Relaxed surfaces of Ir2NbAl (P4/mmm)

Miller indices refer to the conventional cell with roughly a = 2.9 Å, c = 7.0 Å. A slab's termination, or an adsorbate's site, needn't be the most stable one. Unless it was free, the lattice is the bulk crystal's, which may come from another functional.

A (102) slab with O added as an adsorbate (Al12Ir24Nb12O), relaxed in RPBE with the first 24 atoms held:
49
Lattice="8.7692 0 0 0 9.1778 0 0 0 21.7429" pbc="T T F"
Al 1.462 1.889 6.183
Al 4.385 1.889 6.183
Al 7.308 1.889 6.183
Ir 0 4.095 6.223
Ir 2.923 4.095 6.223
Ir 5.846 4.095 6.223
Nb 1.462 6.482 6.359
Nb 4.385 6.482 6.359
Nb 7.308 6.482 6.359
Ir 0 8.838 6.382
Ir 2.923 8.838 6.382
Ir 5.846 8.838 6.382
Ir 0 2.093 8.395
Ir 2.923 2.093 8.395
Ir 5.846 2.093 8.395
Al 1.462 9.127 8.437
Al 4.385 9.127 8.437
Al 7.308 9.127 8.437
Nb 1.462 4.508 8.514
Nb 4.385 4.508 8.514
Nb 7.308 4.508 8.514
Ir 0 6.943 8.615
Ir 2.923 6.943 8.615
Ir 5.846 6.943 8.615
Ir 2.921 0.232 10.646
Ir 5.848 0.232 10.646
Ir 0 0.248 10.693
Nb 1.468 2.648 10.738
Nb 7.301 2.648 10.738
Nb 4.384 2.66 10.694
Ir 0 5.032 10.847
Ir 2.926 5.069 10.848
Ir 5.843 5.069 10.848
Al 1.464 7.213 10.789
Al 4.385 7.217 10.801
Al 7.305 7.213 10.789
Ir 0 7.427 12.826
Nb 4.385 0.653 12.878
Ir 2.922 7.494 12.856
Ir 5.847 7.494 12.856
Nb 1.449 0.588 13.018
Nb 7.321 0.588 13.018
Ir 2.953 3.042 12.987
Ir 5.816 3.042 12.987
Ir 0 3.154 13.003
Al 1.473 5.265 13.061
Al 4.384 5.255 13.082
Al 7.296 5.265 13.061
O 0 1.378 14.19

A (102) slab with O added as an adsorbate (Al12Ir24Nb12O), relaxed in RPBE with the first 24 atoms held:
49
Lattice="8.7692 0 0 0 9.1778 0 0 0 21.7429" pbc="T T F"
Al 1.462 1.889 6.183
Al 4.385 1.889 6.183
Al 7.308 1.889 6.183
Ir 0 4.095 6.223
Ir 2.923 4.095 6.223
Ir 5.846 4.095 6.223
Nb 1.462 6.482 6.359
Nb 4.385 6.482 6.359
Nb 7.308 6.482 6.359
Ir 0 8.838 6.382
Ir 2.923 8.838 6.382
Ir 5.846 8.838 6.382
Ir 0 2.093 8.395
Ir 2.923 2.093 8.395
Ir 5.846 2.093 8.395
Al 1.462 9.127 8.437
Al 4.385 9.127 8.437
Al 7.308 9.127 8.437
Nb 1.462 4.508 8.514
Nb 4.385 4.508 8.514
Nb 7.308 4.508 8.514
Ir 0 6.943 8.615
Ir 2.923 6.943 8.615
Ir 5.846 6.943 8.615
Ir 2.915 0.251 10.64
Ir 5.854 0.251 10.64
Ir 0 0.261 10.67
Nb 1.454 2.689 10.717
Nb 4.385 2.663 10.715
Nb 7.315 2.689 10.717
Ir 2.93 5.087 10.846
Ir 5.839 5.087 10.846
Al 1.467 7.244 10.805
Al 4.385 7.246 10.794
Al 7.303 7.244 10.805
Ir 0 5.111 10.86
Ir 2.942 7.501 12.847
Ir 5.827 7.501 12.847
Nb 4.385 0.645 12.892
Ir 0 7.341 12.851
Nb 1.452 0.693 12.991
Nb 7.317 0.693 12.991
Ir 2.924 3.045 12.995
Ir 5.845 3.045 12.995
Ir 0 3.119 13.001
Al 1.494 5.26 13.074
Al 4.385 5.274 13.067
Al 7.276 5.26 13.074
O 0 9.113 14.144

A (102) slab with OH added as an adsorbate (Al12HIr24Nb12O), relaxed in RPBE with the first 24 atoms held:
50
Lattice="8.7692 0 0 0 9.1778 0 0 0 21.7429" pbc="T T F"
Al 1.462 1.889 6.183
Al 4.385 1.889 6.183
Al 7.308 1.889 6.183
Ir 0 4.095 6.223
Ir 2.923 4.095 6.223
Ir 5.846 4.095 6.223
Nb 1.462 6.482 6.359
Nb 4.385 6.482 6.359
Nb 7.308 6.482 6.359
Ir 0 8.838 6.382
Ir 2.923 8.838 6.382
Ir 5.846 8.838 6.382
Ir 0 2.093 8.395
Ir 2.923 2.093 8.395
Ir 5.846 2.093 8.395
Al 1.462 9.127 8.437
Al 4.385 9.127 8.437
Al 7.308 9.127 8.437
Nb 1.462 4.508 8.514
Nb 4.385 4.508 8.514
Nb 7.308 4.508 8.514
Ir 0 6.943 8.615
Ir 2.923 6.943 8.615
Ir 5.846 6.943 8.615
Ir 0.001 0.243 10.631
Ir 5.845 0.244 10.632
Ir 2.923 0.249 10.664
Nb 1.448 2.654 10.731
Nb 4.399 2.654 10.73
Nb 7.308 2.675 10.703
Ir 5.849 5.089 10.844
Ir 8.767 5.089 10.845
Al 1.465 7.228 10.796
Al 4.382 7.228 10.796
Al 7.308 7.237 10.806
Ir 2.923 5.038 10.856
Nb 7.308 0.691 12.85
Ir 2.923 7.478 12.84
Ir 0.006 7.542 12.859
Ir 5.84 7.543 12.859
Nb 1.508 0.692 12.987
Nb 4.337 0.694 12.988
Ir 5.882 3.096 13.003
Ir 8.734 3.096 13.004
Ir 2.924 3.204 13.004
Al 1.432 5.314 13.071
Al 4.415 5.315 13.071
Al 7.308 5.32 13.078
O 2.921 1.474 14.493
H 2.916 1.687 15.439

A (102) slab with OH added as an adsorbate (Al12HIr24Nb12O), relaxed in RPBE with the first 24 atoms held:
50
Lattice="8.7692 0 0 0 9.1778 0 0 0 21.7429" pbc="T T F"
Al 1.462 1.889 6.183
Al 4.385 1.889 6.183
Al 7.308 1.889 6.183
Ir 0 4.095 6.223
Ir 2.923 4.095 6.223
Ir 5.846 4.095 6.223
Nb 1.462 6.482 6.359
Nb 4.385 6.482 6.359
Nb 7.308 6.482 6.359
Ir 0 8.838 6.382
Ir 2.923 8.838 6.382
Ir 5.846 8.838 6.382
Ir 0 2.093 8.395
Ir 2.923 2.093 8.395
Ir 5.846 2.093 8.395
Al 1.462 9.127 8.437
Al 4.385 9.127 8.437
Al 7.308 9.127 8.437
Nb 1.462 4.508 8.514
Nb 4.385 4.508 8.514
Nb 7.308 4.508 8.514
Ir 0 6.943 8.615
Ir 2.923 6.943 8.615
Ir 5.846 6.943 8.615
Ir 2.916 0.249 10.635
Ir 5.853 0.249 10.635
Ir 0 0.249 10.657
Nb 1.448 2.69 10.724
Nb 4.385 2.662 10.708
Nb 7.321 2.689 10.724
Ir 2.931 5.084 10.844
Ir 5.838 5.084 10.844
Al 1.475 7.246 10.808
Al 4.384 7.244 10.802
Al 7.294 7.246 10.808
Ir 0 5.123 10.87
Nb 4.384 0.661 12.875
Ir 0 7.333 12.852
Ir 2.941 7.502 12.859
Ir 5.828 7.502 12.859
Nb 1.453 0.713 12.964
Nb 7.315 0.714 12.964
Ir 2.924 3.05 13.006
Ir 5.845 3.05 13.006
Ir 0 3.127 13.019
Al 1.506 5.26 13.081
Al 4.385 5.278 13.075
Al 7.263 5.26 13.081
O 0 9.074 14.376
H 0 8.79 15.303

A (102) slab with OH added as an adsorbate (Al12HIr24Nb12O), relaxed in RPBE with the first 24 atoms held:
50
Lattice="8.7692 0 0 0 9.1778 0 0 0 21.7429" pbc="T T F"
Al 1.462 1.889 6.183
Al 4.385 1.889 6.183
Al 7.308 1.889 6.183
Ir 0 4.095 6.223
Ir 2.923 4.095 6.223
Ir 5.846 4.095 6.223
Nb 1.462 6.482 6.359
Nb 4.385 6.482 6.359
Nb 7.308 6.482 6.359
Ir 0 8.838 6.382
Ir 2.923 8.838 6.382
Ir 5.846 8.838 6.382
Ir 0 2.093 8.395
Ir 2.923 2.093 8.395
Ir 5.846 2.093 8.395
Al 1.462 9.127 8.437
Al 4.385 9.127 8.437
Al 7.308 9.127 8.437
Nb 1.462 4.508 8.514
Nb 4.385 4.508 8.514
Nb 7.308 4.508 8.514
Ir 0 6.943 8.615
Ir 2.923 6.943 8.615
Ir 5.846 6.943 8.615
Ir 0.023 0.248 10.648
Ir 2.9 0.248 10.648
Ir 5.846 0.23 10.626
Nb 4.4 2.674 10.704
Nb 7.293 2.674 10.704
Nb 1.461 2.6 10.773
Ir 0.007 5.069 10.841
Ir 2.916 5.069 10.841
Ir 5.846 5.09 10.848
Al 1.462 7.228 10.796
Al 4.374 7.227 10.811
Al 7.318 7.227 10.811
Nb 4.361 0.654 12.836
Nb 7.332 0.654 12.836
Ir 0.026 7.524 12.859
Ir 2.897 7.524 12.859
Ir 5.846 7.518 12.858
Ir 0.007 3.045 12.991
Ir 2.916 3.045 12.991
Ir 5.846 3.052 12.989
Al 1.462 5.268 13.069
Al 4.375 5.285 13.059
Al 7.317 5.285 13.059
Nb 1.461 0.664 13.53
O 1.462 0.576 15.42
H 1.461 9.059 16.092
